Relaxed structures from a DFT study of the reaction O-GaMe2* + NH2 → O-GaMe(CH2)* + NH3 (hydrogen abstraction by a radical; following O-H* + GaMe3 → O-GaMe2* + CH4; the grafted Ga is bonded to one O and one OH of the surface) on α-cristobalite SiO2(101) with 4.9 single silanols per nm²

They can include metastable forms, forms that only their symmetry keeps from distorting, and reference structures, such as a clean host or a free molecule. Many lattices were held, and may come from another functional. Learned potentials proposed many of the starting structures, and made any amorphous part.

A slab (2 C, 1 Ga, 23 H, 1 N, 64 O and 32 Si atoms, net moment 1 μB), relaxed in r2SCAN+rVV10 with the first 40 atoms held:
123
Lattice="12.8567 0 0 -2.0524 12.6918 0 0 0 25" pbc="T T F"
H 7.08 2.814 6
H 3.353 5.987 6
H -0.375 9.16 6
H 8.755 12.333 6
H 1.73 0.184 6.474
H 10.859 3.357 6.474
H 7.132 6.53 6.474
H 3.405 9.703 6.474
O 5.86 1.102 7.332
O 2.133 4.275 7.332
O 11.262 7.448 7.332
O 7.535 10.621 7.332
Si 6.589 2.542 7.355
Si 2.862 5.715 7.355
Si -0.866 8.888 7.355
Si 8.264 12.061 7.355
Si 2.254 0.294 7.843
O 9.266 0.518 7.774
Si 11.383 3.467 7.843
O 5.539 3.691 7.774
Si 7.656 6.64 7.843
O 1.812 6.864 7.774
Si 3.929 9.813 7.843
O 10.942 10.037 7.774
O 0 2.816 7.898
O 9.129 5.989 7.898
O 5.402 9.162 7.898
O 1.675 12.335 7.898
Si 5.232 0.017 8.345
O 2.383 1.84 8.29
Si 1.505 3.19 8.345
O 11.512 5.013 8.29
Si 10.634 6.363 8.345
O 7.785 8.186 8.29
Si 6.907 9.536 8.345
O 4.058 11.358 8.29
O 7.806 2.577 8.414
O 4.078 5.75 8.414
O 0.351 8.923 8.414
O 9.48 12.096 8.414
Si 9.105 1.717 8.854
O 10.407 2.675 8.867
Si 5.376 4.891 8.857
O 6.682 5.844 8.867
Si 1.653 8.069 8.857
O 2.957 9.02 8.864
Si 10.781 11.239 8.853
O -0.775 12.197 8.864
O 5.266 0.658 9.823
O 1.524 3.841 9.819
O 10.617 6.984 9.839
O 6.949 10.186 9.814
O 8.912 1.128 10.349
O 5.159 4.329 10.358
O 1.471 7.532 10.373
O 10.596 10.667 10.351
Si 4.555 0.409 11.246
O 0.01 2.212 11.218
O 5.485 8.494 11.2
Si 6.254 9.921 11.235
O 1.708 11.696 11.205
Si 0.831 3.609 11.25
O 9.166 5.375 11.337
Si 9.956 6.79 11.3
O 5.205 11.12 11.528
O 3.556 1.639 11.551
O -0.161 4.841 11.575
O 8.971 8.024 11.635
Si 9.367 1.346 11.89
Si 5.617 4.521 11.902
Si 1.927 7.773 11.913
Si 11.067 10.91 11.884
O 7.085 3.899 12.132
O 10.842 0.756 12.165
O 3.398 7.166 12.183
O -0.333 10.289 12.169
O -1.671 12.487 12.222
O 9.456 2.912 12.256
O 5.735 6.084 12.296
O 2.03 9.328 12.322
O 5.72 0.418 12.385
Si 12.39 1.159 12.365
O 1.982 3.608 12.385
Si 8.622 4.289 12.421
O 11.146 6.811 12.405
Si 4.961 7.495 12.376
O 7.383 9.979 12.385
Si 1.21 10.729 12.432
Si 3.296 2.724 12.727
Si -0.381 5.95 12.732
Si 4.988 12.235 12.674
O 8.313 0.523 12.82
O 4.561 3.729 12.844
O 0.87 6.968 12.846
Si 8.725 9.158 12.782
O 9.996 10.162 12.841
O -0.212 1.85 13.822
O 5.25 8.244 13.803
O 1.476 11.501 13.804
O 8.768 4.872 13.925
H 0.708 1.814 14.13
O 2.921 1.938 14.102
H 4.995 10.479 14.09
O 4.659 11.394 14.072
H 3.218 1.015 14.166
H 9.659 5.059 14.241
O -0.682 5.218 14.161
H 6.147 8.143 14.159
O 8.391 8.513 14.222
H -0.399 4.299 14.258
H 9.172 8.173 14.728
H -1.305 8.525 14.866
H 2.812 8.816 15.029
N 10.869 7.835 15.202
Ga 2.749 11.365 15.188
H 5.355 1.165 15.325
H 11.423 7.012 15.463
C 2.845 9.535 15.849
C 5.019 0.41 16.04
H 3.753 9.355 16.428
H 4.09 0.768 16.491
H 1.989 9.347 16.504
H 5.771 0.337 16.83

A slab (2 C, 1 Ga, 23 H, 1 N, 64 O and 32 Si atoms, net moment 1 μB), relaxed in r2SCAN+rVV10 with the first 40 atoms held:
123
Lattice="12.8567 0 0 -2.0524 12.6918 0 0 0 25" pbc="T T F"
H 7.08 2.814 6
H 3.353 5.987 6
H -0.375 9.16 6
H 8.755 12.333 6
H 1.73 0.184 6.474
H 10.859 3.357 6.474
H 7.132 6.53 6.474
H 3.405 9.703 6.474
O 5.86 1.102 7.332
O 2.133 4.275 7.332
O 11.262 7.448 7.332
O 7.535 10.621 7.332
Si 6.589 2.542 7.355
Si 2.862 5.715 7.355
Si -0.866 8.888 7.355
Si 8.264 12.061 7.355
Si 2.254 0.294 7.843
O 9.266 0.518 7.774
Si 11.383 3.467 7.843
O 5.539 3.691 7.774
Si 7.656 6.64 7.843
O 1.812 6.864 7.774
Si 3.929 9.813 7.843
O 10.942 10.037 7.774
O 0 2.816 7.898
O 9.129 5.989 7.898
O 5.402 9.162 7.898
O 1.675 12.335 7.898
Si 5.232 0.017 8.345
O 2.383 1.84 8.29
Si 1.505 3.19 8.345
O 11.512 5.013 8.29
Si 10.634 6.363 8.345
O 7.785 8.186 8.29
Si 6.907 9.536 8.345
O 4.058 11.358 8.29
O 7.806 2.577 8.414
O 4.078 5.75 8.414
O 0.351 8.923 8.414
O 9.48 12.096 8.414
Si 9.105 1.717 8.853
O 10.407 2.675 8.867
Si 5.376 4.891 8.856
O 6.682 5.844 8.868
Si 1.653 8.069 8.858
O 2.957 9.021 8.864
Si 10.781 11.239 8.852
O -0.775 12.197 8.864
O 5.269 0.661 9.821
O 1.519 3.839 9.822
O 10.62 6.987 9.836
O 6.944 10.188 9.814
O 8.914 1.124 10.347
O 10.591 10.665 10.349
O 5.16 4.324 10.355
O 1.477 7.528 10.373
Si 4.557 0.415 11.243
O 0.009 2.216 11.231
O 5.485 8.5 11.207
Si 6.256 9.926 11.239
O 1.708 11.703 11.198
Si 0.833 3.611 11.258
O 9.17 5.382 11.338
Si 9.955 6.8 11.295
O 3.556 1.643 11.548
O 5.206 11.126 11.536
O -0.156 4.844 11.591
O 8.967 8.033 11.618
Si 9.37 1.347 11.886
Si 5.623 4.52 11.896
Si 1.936 7.773 11.912
Si 11.065 10.906 11.88
O 7.091 3.898 12.126
O 10.842 0.752 12.166
O 9.465 2.915 12.242
O 3.405 7.168 12.193
O -0.332 10.285 12.154
O -1.67 12.483 12.218
O 5.742 6.084 12.283
O 2.035 9.331 12.311
O 5.718 0.423 12.385
Si 12.39 1.153 12.37
O 1.986 3.606 12.393
Si 8.628 4.288 12.414
O 11.147 6.832 12.397
Si 4.97 7.495 12.382
O 7.388 9.987 12.386
Si 1.209 10.727 12.416
Si 3.305 2.726 12.727
Si -0.385 5.969 12.732
Si 4.988 12.244 12.679
O 8.312 0.536 12.821
O 4.568 3.732 12.843
O 0.876 6.974 12.848
Si 8.725 9.153 12.781
O 10 10.157 12.842
O -0.213 1.829 13.834
O 5.272 8.226 13.813
O 1.469 11.498 13.793
O 8.779 4.861 13.923
H 3.223 1.003 14.149
H 0.708 1.8 14.137
O 2.948 1.933 14.106
H 6.181 8.141 14.148
H 5 10.506 14.118
O 4.661 11.419 14.085
H 9.676 5.043 14.228
O -0.717 5.258 14.167
O 8.406 8.491 14.211
H -0.388 4.362 14.307
H 9.208 8.164 14.73
H 11.356 8.495 14.867
H 2.39 8.653 15.151
Ga 2.715 11.304 15.179
H 11.151 6.955 15.352
N 10.749 7.886 15.41
H 5.298 1.082 15.48
C 2.858 9.461 15.709
C 4.957 0.286 16.146
H 10.82 8.186 16.377
H 4.013 0.606 16.594
H 3.418 9.128 16.58
H 5.693 0.173 16.945

A slab (2 C, 1 Ga, 20 H, 64 O and 32 Si atoms, net moment 1 μB), relaxed in r2SCAN+rVV10 with the first 40 atoms held:
119
Lattice="12.8567 0 0 -2.0524 12.6918 0 0 0 25" pbc="T T F"
H 7.08 2.814 6
H 3.353 5.987 6
H -0.375 9.16 6
H 8.755 12.333 6
H 1.73 0.184 6.474
H 10.859 3.357 6.474
H 7.132 6.53 6.474
H 3.405 9.703 6.474
O 5.86 1.102 7.332
O 2.133 4.275 7.332
O 11.262 7.448 7.332
O 7.535 10.621 7.332
Si 6.589 2.542 7.355
Si 2.862 5.715 7.355
Si -0.866 8.888 7.355
Si 8.264 12.061 7.355
Si 2.254 0.295 7.843
O 9.267 0.518 7.774
Si 11.383 3.467 7.843
O 5.539 3.691 7.774
Si 7.656 6.64 7.843
O 1.812 6.864 7.774
Si 3.929 9.813 7.843
O 10.941 10.037 7.774
O 0 2.816 7.898
O 9.129 5.989 7.898
O 5.402 9.162 7.898
O 1.675 12.335 7.898
Si 5.232 0.017 8.345
O 2.383 1.84 8.29
Si 1.505 3.19 8.345
O 11.512 5.013 8.29
Si 10.634 6.363 8.345
O 7.785 8.186 8.29
Si 6.907 9.536 8.345
O 4.058 11.358 8.29
O 7.806 2.577 8.414
O 4.078 5.75 8.414
O 0.351 8.923 8.414
O 9.481 12.096 8.414
Si 9.105 1.719 8.855
O 10.408 2.673 8.867
Si 5.377 4.894 8.86
O 6.683 5.845 8.867
Si 1.646 8.067 8.85
O 2.959 9.012 8.869
Si 10.782 11.239 8.852
O -0.773 12.196 8.864
O 5.274 0.648 9.828
O 1.537 3.833 9.822
O 10.64 6.995 9.83
O 6.967 10.148 9.834
O 1.39 7.511 10.345
O 10.594 10.669 10.349
O 8.908 1.147 10.357
O 5.167 4.363 10.375
O 0.051 2.163 11.204
O 5.523 8.442 11.226
O 1.762 11.632 11.191
Si 4.582 0.36 11.253
Si 0.853 3.571 11.254
O 9.198 5.318 11.254
Si 9.977 6.743 11.276
Si 6.303 9.863 11.269
O 3.568 1.57 11.583
O -0.158 4.781 11.59
O 8.961 7.948 11.629
O 5.258 11.067 11.564
Si 9.378 1.341 11.897
Si 5.615 4.532 11.926
Si 1.881 7.698 11.874
Si 11.079 10.884 11.881
O 3.353 7.049 12.026
O 10.856 0.752 12.142
O 7.097 3.939 12.145
O -0.313 10.263 12.122
O 9.449 2.899 12.309
O 2.033 9.243 12.313
O -1.661 12.455 12.255
O 5.75 0.365 12.388
Si 12.406 1.133 12.36
O 2.007 3.558 12.388
Si 8.646 4.299 12.396
O 5.692 6.081 12.397
O 11.145 6.754 12.394
Si 4.872 7.472 12.351
O 7.42 9.887 12.434
Si 1.233 10.66 12.402
Si 3.319 2.678 12.74
Si 5.025 12.199 12.686
O 8.34 0.499 12.827
O 4.582 3.686 12.844
Si -0.398 5.887 12.752
O 0.867 6.895 12.849
Si 8.787 9.074 12.793
O 10.01 10.127 12.822
O 5 8.324 13.743
O -0.218 1.848 13.81
O 1.518 11.417 13.782
O 8.837 4.996 13.855
O 2.972 1.913 14.135
H 5.089 10.466 14.093
O 4.708 11.364 14.095
H 3.242 0.983 14.19
H 0.688 1.795 14.152
H -0.445 4.222 14.25
O -0.727 5.141 14.161
H 9.744 5.053 14.188
H 8.394 7.482 14.309
O 8.691 8.397 14.256
H 4.279 8.265 14.389
Ga 2.775 11.185 15.139
H 2.117 8.597 15.299
H 5.259 0.961 15.581
C 2.862 9.314 15.645
C 4.979 0.108 16.205
H 3.508 8.928 16.434
H 4.034 0.345 16.698
H 3.692 12.676 16.974

A slab (2 C, 1 Ga, 20 H, 64 O and 32 Si atoms, net moment 1 μB), relaxed in r2SCAN+rVV10 with the first 40 atoms held:
119
Lattice="12.8567 0 0 -2.0524 12.6918 0 0 0 25" pbc="T T F"
H 7.08 2.814 6
H 3.353 5.987 6
H -0.375 9.16 6
H 8.755 12.333 6
H 1.73 0.184 6.474
H 10.859 3.357 6.474
H 7.132 6.53 6.474
H 3.405 9.703 6.474
O 5.86 1.102 7.332
O 2.133 4.275 7.332
O 11.262 7.448 7.332
O 7.535 10.621 7.332
Si 6.589 2.542 7.355
Si 2.862 5.715 7.355
Si -0.866 8.888 7.355
Si 8.264 12.061 7.355
Si 2.254 0.294 7.843
O 9.266 0.518 7.774
Si 11.383 3.467 7.843
O 5.539 3.691 7.774
Si 7.656 6.64 7.843
O 1.812 6.864 7.774
Si 3.929 9.813 7.843
O 10.942 10.037 7.774
O 0 2.816 7.898
O 9.129 5.989 7.898
O 5.402 9.162 7.898
O 1.675 12.335 7.898
Si 5.232 0.017 8.345
O 2.383 1.84 8.29
Si 1.505 3.19 8.345
O 11.512 5.013 8.29
Si 10.634 6.363 8.345
O 7.785 8.186 8.29
Si 6.907 9.536 8.345
O 4.058 11.358 8.29
O 7.806 2.577 8.414
O 4.078 5.75 8.414
O 0.351 8.923 8.414
O 9.48 12.096 8.414
Si 9.105 1.718 8.855
O 10.408 2.674 8.867
Si 5.377 4.892 8.858
O 6.681 5.847 8.867
Si 1.651 8.068 8.859
O 2.958 9.018 8.864
Si 10.78 11.238 8.854
O -0.775 12.195 8.865
O 5.266 0.658 9.822
O 1.518 3.833 9.823
O 10.644 6.996 9.829
O 6.943 10.182 9.819
O 8.907 1.145 10.357
O 5.177 4.336 10.365
O 1.457 7.534 10.373
O 10.574 10.667 10.35
Si 4.55 0.409 11.242
O 0.014 2.2 11.236
O 5.464 8.501 11.202
Si 6.244 9.921 11.24
O 1.703 11.695 11.198
Si 0.826 3.604 11.258
O 9.165 5.349 11.253
Si 9.958 6.764 11.266
O 3.551 1.642 11.542
O 5.208 11.126 11.543
O -0.168 4.836 11.58
O 8.946 7.983 11.588
Si 9.356 1.355 11.9
Si 5.613 4.538 11.914
Si 1.897 7.771 11.919
Si 11.043 10.89 11.887
O -0.348 10.284 12.143
O 10.829 0.765 12.175
O 7.09 3.948 12.179
O 3.371 7.164 12.182
O -1.706 12.462 12.247
O 9.445 2.919 12.285
O 5.712 6.103 12.31
O 2.008 9.327 12.326
O 5.711 0.422 12.384
Si 12.38 1.151 12.381
O 1.982 3.607 12.391
Si 8.642 4.315 12.398
O 11.11 6.789 12.403
Si 4.926 7.509 12.379
O 7.382 9.961 12.388
Si 1.188 10.729 12.42
Si 3.297 2.721 12.725
Si -0.41 5.941 12.743
Si 8.714 9.105 12.737
Si 4.977 12.242 12.687
O 8.299 0.536 12.828
O 4.561 3.729 12.843
O 0.842 6.959 12.846
O 9.975 10.111 12.829
O -0.221 1.836 13.838
O 5.208 8.267 13.803
O 1.443 11.52 13.787
O 8.892 5.002 13.856
H 3.202 0.988 14.131
O 2.94 1.923 14.098
H 6.117 8.196 14.136
H 4.934 10.48 14.095
O 4.648 11.412 14.088
H 0.696 1.795 14.152
H 9.805 4.965 14.179
O -0.748 5.194 14.151
O 8.354 8.381 14.152
H -0.376 4.315 14.293
H 8.75 7.519 14.329
Ga 2.683 11.333 15.183
H 2.159 8.721 15.323
H 5.307 1.109 15.436
C 2.814 9.494 15.719
C 4.957 0.329 16.117
H 3.535 9.132 16.448
H 4.022 0.67 16.566
H 5.696 0.215 16.913
